Relaxed surfaces of ScBiO4 (P2/c)

Miller indices refer to the conventional cell with roughly a = 4.9 Å, b = 5.8 Å, c = 5.3 Å, beta = 89.5°. A slab's termination, or an adsorbate's site, needn't be the most stable one. Unless it was free, the lattice is the bulk crystal's, which may come from another functional.

A (100) slab with H added as an adsorbate (4 Bi, 1 H, 16 O and 4 Sc atoms, net moment 1 μB), relaxed in r2SCAN with the first 17 atoms held:
25
Lattice="5.3237 0 0 0 5.8034 0 0 0 24.7042" pbc="T T F"
Bi 4.224 4.684 6.159
O 2.26 4.131 6.923
O 4.357 0.573 7.181
O 2.34 2.707 7.286
O 4.949 3.516 7.636
Sc 3.972 1.939 8.536
Sc 1.278 3.805 8.777
O 0.392 2.197 9.693
O 3.03 3.444 9.819
O 2.912 0.547 9.881
O 0.334 5.154 10.033
Bi 1.24 1 11.117
Bi 3.86 4.803 11.087
O 4.766 0.649 12.171
O 2.187 5.256 12.323
O 2.07 2.359 12.385
O 4.708 3.606 12.512
Sc 3.82 1.919 13.522
Sc 1.123 3.905 13.578
O 0.175 2.351 14.608
O 2.731 3.261 14.83
O 2.992 0.555 14.904
O 0.797 5.328 15.071
H 3.151 4.056 15.186
Bi 1.385 1.344 15.935

A (100) slab (4 Bi, 16 O and 4 Sc atoms), relaxed in r2SCAN with the first 17 atoms held:
24
Lattice="5.3237 0 0 0 5.8034 0 0 0 24.7042" pbc="T T F"
Bi 4.224 4.684 6.159
O 2.26 4.131 6.923
O 4.357 0.573 7.181
O 2.34 2.707 7.286
O 4.949 3.516 7.636
Sc 3.972 1.939 8.536
Sc 1.278 3.805 8.777
O 0.392 2.197 9.693
O 3.03 3.444 9.819
O 2.912 0.547 9.881
O 0.334 5.154 10.033
Bi 1.24 1 11.117
Bi 3.86 4.803 11.087
O 4.766 0.649 12.171
O 2.187 5.256 12.323
O 2.07 2.359 12.385
O 4.708 3.606 12.512
Sc 3.82 1.997 13.427
Sc 1.127 3.866 13.667
O 0.152 2.284 14.565
O 2.762 3.099 14.916
O 0.746 5.226 15.029
O 2.841 1.676 15.281
Bi 0.876 1.118 16.044

A (100) slab (4 Bi, 16 O and 4 Sc atoms), relaxed in HSE06+D4 with the first 17 atoms held:
24
Lattice="5.3237 0 0 0 5.8034 0 0 0 24.7042" pbc="T T F"
Bi 4.224 4.684 6.159
O 2.26 4.131 6.923
O 4.357 0.573 7.181
O 2.34 2.707 7.286
O 4.949 3.516 7.636
Sc 3.972 1.939 8.536
Sc 1.278 3.805 8.777
O 0.392 2.197 9.693
O 3.03 3.444 9.819
O 2.912 0.547 9.881
O 0.334 5.154 10.033
Bi 1.24 1 11.117
Bi 3.86 4.803 11.087
O 4.766 0.649 12.171
O 2.187 5.256 12.323
O 2.07 2.359 12.385
O 4.708 3.606 12.512
Sc 3.827 2.004 13.412
Sc 1.127 3.86 13.654
O 0.151 2.286 14.544
O 2.76 3.083 14.896
O 0.741 5.23 14.986
O 2.827 1.673 15.232
Bi 0.884 1.11 15.997

A (100) slab with H added as an adsorbate (4 Bi, 1 H, 16 O and 4 Sc atoms, net moment 1 μB), relaxed in HSE06+D4 with the first 17 atoms held:
25
Lattice="5.3237 0 0 0 5.8034 0 0 0 24.7042" pbc="T T F"
Bi 4.224 4.684 6.159
O 2.26 4.131 6.923
O 4.357 0.573 7.181
O 2.34 2.707 7.286
O 4.949 3.516 7.636
Sc 3.972 1.939 8.536
Sc 1.278 3.805 8.777
O 0.392 2.197 9.693
O 3.03 3.444 9.819
O 2.912 0.547 9.881
O 0.334 5.154 10.033
Bi 1.24 1 11.117
Bi 3.86 4.803 11.087
O 4.766 0.649 12.171
O 2.187 5.256 12.323
O 2.07 2.359 12.385
O 4.708 3.606 12.512
Sc 3.825 1.911 13.535
Sc 1.13 3.879 13.532
O 0.202 2.345 14.577
O 2.738 3.291 14.8
O 2.984 0.58 14.863
H 3.135 4.108 15.127
O 0.796 5.318 15.074
Bi 1.431 1.377 15.893
